Relaxed crystal structures

Nb3Cd (P4/nmm), relaxed in r2SCAN:
{"group": "P4/nmm", "origin": 2, "cell": {"a": 3.357, "c": 13.36}, "sites": [["Nb", "2c", 0.25, 0.25, 0.0642], ["Nb", "2c", 0.25, 0.25, 0.292], ["Nb", "2c", 0.25, 0.25, 0.817], ["Cd", "2c", 0.25, 0.25, 0.5677]]}

Nb3Hg (P4/nmm), relaxed in r2SCAN:
{"group": "P4/nmm", "origin": 2, "cell": {"a": 3.364, "c": 13.328}, "sites": [["Nb", "2c", 0.25, 0.25, 0.0644], ["Nb", "2c", 0.25, 0.25, 0.2934], ["Nb", "2c", 0.25, 0.25, 0.8169], ["Hg", "2c", 0.25, 0.25, 0.5713]]}

Nb3Zn (P4/nmm), relaxed in r2SCAN:
{"group": "P4/nmm", "origin": 2, "cell": {"a": 3.344, "c": 12.321}, "sites": [["Nb", "2c", 0.25, 0.25, 0.0694], ["Nb", "2c", 0.25, 0.25, 0.3195], ["Nb", "2c", 0.25, 0.25, 0.8008], ["Zn", "2c", 0.25, 0.25, 0.5556]]}

Nb3Cd (C2/m), relaxed in r2SCAN:
{"group": "C2/m", "cell": {"a": 4.685, "b": 3.362, "c": 18.915, "beta": 91.41}, "sites": [["Nb", "4i", 0.2561, 0, 0.0607], ["Nb", "4i", 0.7679, 0, 0.1826], ["Nb", "4i", 0.2788, 0, 0.3026], ["Cd", "4i", 0.8013, 0, 0.4326]]}

Nb3Ag (P4/nmm), relaxed in r2SCAN:
{"group": "P4/nmm", "origin": 2, "cell": {"a": 3.343, "c": 12.778}, "sites": [["Nb", "2c", 0.25, 0.25, 0.0676], ["Nb", "2c", 0.25, 0.25, 0.311], ["Nb", "2c", 0.25, 0.25, 0.8075], ["Ag", "2c", 0.25, 0.25, 0.5587]]}

Nb3Ag (P4/nmm), relaxed in r2SCAN:
{"group": "P4/nmm", "origin": 2, "cell": {"a": 3.323, "c": 25.942}, "sites": [["Nb", "2c", 0.25, 0.25, 0.0322], ["Nb", "2c", 0.25, 0.25, 0.9045], ["Nb", "2c", 0.25, 0.25, 0.1576], ["Nb", "2c", 0.25, 0.25, 0.7764], ["Nb", "2c", 0.25, 0.25, 0.2859], ["Nb", "2c", 0.25, 0.25, 0.6562], ["Ag", "2c", 0.25, 0.25, 0.4097], ["Ag", "2c", 0.25, 0.25, 0.5302]]}

Nb3Ag (C2/m), relaxed in r2SCAN:
{"group": "C2/m", "cell": {"a": 4.498, "b": 3.341, "c": 37.947, "beta": 90.54}, "sites": [["Nb", "4i", 0.2525, 0, 0.0315], ["Nb", "4i", 0.7574, 0, 0.0946], ["Nb", "4i", 0.2624, 0, 0.1578], ["Nb", "4i", 0.7673, 0, 0.2212], ["Nb", "4i", 0.2722, 0, 0.2841], ["Nb", "4i", 0.7772, 0, 0.3462], ["Ag", "4i", 0.2812, 0, 0.409], ["Ag", "4i", 0.7633, 0, 0.4697]]}

Nb3Ag (C2/m), relaxed in r2SCAN:
{"group": "C2/m", "cell": {"a": 4.543, "b": 3.32, "c": 56.844, "beta": 91.58}, "sites": [["Nb", "4i", 0.2573, 0, 0.021], ["Nb", "4i", 0.7721, 0, 0.0631], ["Nb", "4i", 0.2867, 0, 0.1051], ["Nb", "4i", 0.8014, 0, 0.1471], ["Nb", "4i", 0.316, 0, 0.1891], ["Nb", "4i", 0.8307, 0, 0.2312], ["Nb", "4i", 0.3452, 0, 0.2734], ["Nb", "4i", 0.8596, 0, 0.3152], ["Nb", "4i", 0.3738, 0, 0.3564], ["Ag", "4i", 0.8833, 0, 0.3985], ["Ag", "4i", 0.3339, 0, 0.4393], ["Ag", "4i", 0.7788, 0, 0.4798]]}

Nb3Ag (C2/m), relaxed in r2SCAN:
{"group": "C2/m", "cell": {"a": 4.595, "b": 3.308, "c": 75.264, "beta": 92.05}, "sites": [["Nb", "4i", 0.2592, 0, 0.0157], ["Nb", "4i", 0.7777, 0, 0.0472], ["Nb", "4i", 0.2962, 0, 0.0787], ["Nb", "4i", 0.8147, 0, 0.1101], ["Nb", "4i", 0.3332, 0, 0.1416], ["Nb", "4i", 0.8517, 0, 0.1731], ["Nb", "4i", 0.3702, 0, 0.2046], ["Nb", "4i", 0.8887, 0, 0.2361], ["Nb", "4i", 0.4071, 0, 0.2675], ["Nb", "4i", 0.9255, 0, 0.2991], ["Nb", "4i", 0.4437, 0, 0.3304], ["Nb", "4i", 0.9618, 0, 0.3613], ["Ag", "4i", 0.4726, 0, 0.3931], ["Ag", "4i", 0.911, 0, 0.4238], ["Ag", "4i", 0.3469, 0, 0.4543], ["Ag", "4i", 0.7823, 0, 0.4848]]}
